Relaxed structures: Immm CsO(011) on P-3m1 Nd2O2S(01-11)

3 cells of CsO(011) on 2 of Nd2O2S(01-11), with [3-11] along [1-213]; the film is strained by −1.7% and −2.8% in the plane and +3.5% along its normal. The learned potential PET-MAD placed the film on the substrate, for up to three pairs of terminations. DFT then relaxed up to 6 Å on each side of the interface, with the rest of the substrate held and the rest of the film rigid, and the same atoms of each slab alone.

The interface (24 Cs, 24 Nd, 48 O and 12 S atoms), relaxed in r2SCAN+rVV10:
108
Lattice="-1.9788 7.6224 0 -7.9152 0 0 0 0 51.2" pbc="T T F"
O -7.916 3.441 6.673
O -3.959 3.441 6.673
S -7.916 0.046 7.288
S -3.958 0.046 7.288
Nd -5.94 2.344 7.256
Nd -1.982 2.344 7.256
Nd -7.916 5.489 7.686
Nd -3.959 5.489 7.686
O -5.935 4.447 8.468
O -1.978 4.447 8.468
O -5.936 1.833 9.616
O -1.979 1.833 9.616
Nd -7.917 0.745 10.388
Nd -3.959 0.745 10.388
S -7.916 6.164 10.59
S -3.958 6.164 10.59
Nd -5.936 3.946 10.773
Nd -1.978 3.946 10.773
O -7.913 2.847 11.51
O -3.955 2.847 11.51
O -7.915 0.284 12.821
O -3.958 0.284 12.821
Nd -7.915 6.843 13.564
Nd -3.958 6.843 13.564
S -5.936 4.623 13.726
S -1.979 4.623 13.726
Nd -7.915 2.404 13.888
Nd -3.958 2.404 13.888
O -5.936 1.34 14.631
O -1.979 1.34 14.631
O -7.915 6.365 15.882
O -3.958 6.365 15.882
Nd -5.936 5.301 16.625
Nd -1.979 5.301 16.625
S -7.915 3.082 16.787
S -3.958 3.082 16.787
Nd -5.936 0.863 16.949
Nd -1.979 0.863 16.949
O -5.936 7.421 17.692
O -1.979 7.421 17.692
O -5.934 4.84 18.952
O -1.976 4.838 18.953
Nd -7.91 3.767 19.665
Nd -3.957 3.772 19.669
S -1.977 1.541 19.849
S -5.933 1.538 19.858
Nd -5.936 6.943 20.057
Nd -1.975 6.941 20.055
O -7.912 5.867 20.797
O -3.955 5.877 20.799
O -7.903 3.23 21.931
O -3.96 3.239 21.932
Nd -5.923 2.212 22.69
Nd -1.978 2.2 22.654
S -7.904 0.024 23.049
S -3.955 0.025 23.064
Nd -7.919 5.302 23.078
Nd -3.951 5.334 23.092
O -5.927 4.27 23.703
O -1.982 4.251 23.669
Cs -7.736 0.9 26.721
Cs -3.116 3.406 26.694
Cs -6.433 6.009 26.693
O -3.604 6.223 27.417
O -4.924 1.147 27.54
O -8.227 3.687 27.516
O -4.265 5.377 28.448
O -0.977 2.842 28.549
O -5.583 0.299 28.572
Cs -2.738 0.538 29.267
Cs -6.048 3.113 29.269
Cs -9.364 5.637 29.259
Cs -5.639 0.233 31.765
Cs -1.022 2.774 31.765
Cs -4.319 5.315 31.765
O -2.827 0.442 32.473
O -6.125 2.983 32.473
O -1.508 5.524 32.473
O -6.742 2.196 33.598
O -2.125 4.737 33.598
O -5.423 7.277 33.598
Cs -3.927 2.408 34.306
Cs -7.225 4.949 34.306
Cs -2.608 7.49 34.306
Cs -6.819 2.105 36.791
Cs -2.202 4.646 36.791
Cs -5.5 7.186 36.791
O -4.008 2.314 37.498
O -7.306 4.855 37.498
O -2.688 7.396 37.498
O -4.625 1.527 38.623
O -7.922 4.067 38.623
O -3.305 6.608 38.623
Cs -1.81 1.739 39.331
Cs -5.108 4.28 39.331
Cs -8.406 6.821 39.331
Cs -4.696 1.409 41.836
Cs -7.994 3.95 41.836
Cs -3.377 6.491 41.836
O -1.868 1.66 42.547
O -5.166 4.201 42.547
O -8.464 6.742 42.547
O -2.51 0.831 43.627
O -5.808 3.372 43.627
O -9.106 5.913 43.627
Cs -7.637 1.03 44.426
Cs -3.019 3.571 44.426
Cs -6.317 6.112 44.426

The strained slab of Immm CsO(011) alone (24 Cs and 24 O atoms), relaxed in r2SCAN+rVV10:
48
Lattice="-1.9788 7.6224 0 -7.9152 0 0 0 0 32" pbc="T T F"
Cs -7.748 0.967 7.149
Cs -3.13 3.508 7.149
Cs -6.424 6.053 7.147
O -4.941 1.192 7.93
O -8.24 3.731 7.928
O -3.621 6.274 7.93
O -5.602 0.336 8.964
O -0.985 2.876 8.964
O -4.282 5.418 8.963
Cs -2.772 0.592 9.727
Cs -6.07 3.134 9.724
Cs -9.365 5.673 9.725
Cs -5.64 0.25 12.222
Cs -1.023 2.791 12.222
Cs -4.321 5.331 12.222
O -2.828 0.459 12.93
O -6.126 3 12.93
O -1.509 5.541 12.93
O -6.743 2.213 14.055
O -2.126 4.753 14.055
O -5.424 7.294 14.055
Cs -3.928 2.425 14.763
Cs -7.226 4.966 14.763
Cs -2.609 7.507 14.763
Cs -6.82 2.122 17.248
Cs -2.203 4.662 17.248
Cs -5.501 7.203 17.248
O -4.008 2.331 17.955
O -7.307 4.872 17.955
O -2.689 7.412 17.955
O -4.626 1.543 19.08
O -7.923 4.084 19.08
O -3.306 6.625 19.08
Cs -1.811 1.756 19.788
Cs -5.109 4.297 19.788
Cs -8.407 6.838 19.788
Cs -4.697 1.426 22.293
Cs -7.995 3.967 22.293
Cs -3.378 6.508 22.293
O -1.869 1.677 23.004
O -5.167 4.218 23.004
O -8.465 6.759 23.004
O -2.511 0.848 24.084
O -5.809 3.389 24.084
O -9.107 5.929 24.084
Cs -7.638 1.047 24.883
Cs -3.02 3.588 24.883
Cs -6.318 6.129 24.883
